Relaxed crystal structures

PCl5 (P63/mmc), relaxed in r2SCAN+D4:
{"group": "P6_3/mmc", "cell": {"a": 7.007, "c": 7.531}, "sites": [["P", "2c", "1/3", "2/3", 0.25], ["Cl", "4f", "1/3", "2/3", 0.5339], ["Cl", "6h", 0.1665, 0.333, 0.25]]}

PCl3 (P63), relaxed in r2SCAN+D4:
{"group": "P6_3", "cell": {"a": 6.594, "c": 6.328}, "sites": [["P", "2b", "2/3", "1/3", 0.137], ["Cl", "6c", 0.3607, 0.0987, -0.014]]}

PCl3 (P-1), relaxed in r2SCAN+D4:
{"group": "P-1", "cell": {"a": 9.43, "b": 6.734, "c": 4.24, "alpha": 89.28, "beta": 89.74, "gamma": 57.06}, "sites": [["P", "2i", 0.778, 0.919, 0.9579], ["Cl", "2i", 0.6698, 0.7615, 0.7377], ["Cl", "2i", 0.0098, 0.7488, 0.7371], ["Cl", "2i", 0.6573, 0.2422, 0.7256]]}

PCl3 (P21), relaxed in r2SCAN+D4:
{"group": "P2_1", "cell": {"a": 9.374, "b": 4.263, "c": 6.768, "beta": 123.47}, "sites": [["P", "2a", 0.7837, 0.958, 0.0895], ["Cl", "2a", 0.674, 0.7328, 0.2434], ["Cl", "2a", 0.0142, 0.7229, 0.2515], ["Cl", "2a", 0.6542, 0.7481, 0.7601]]}
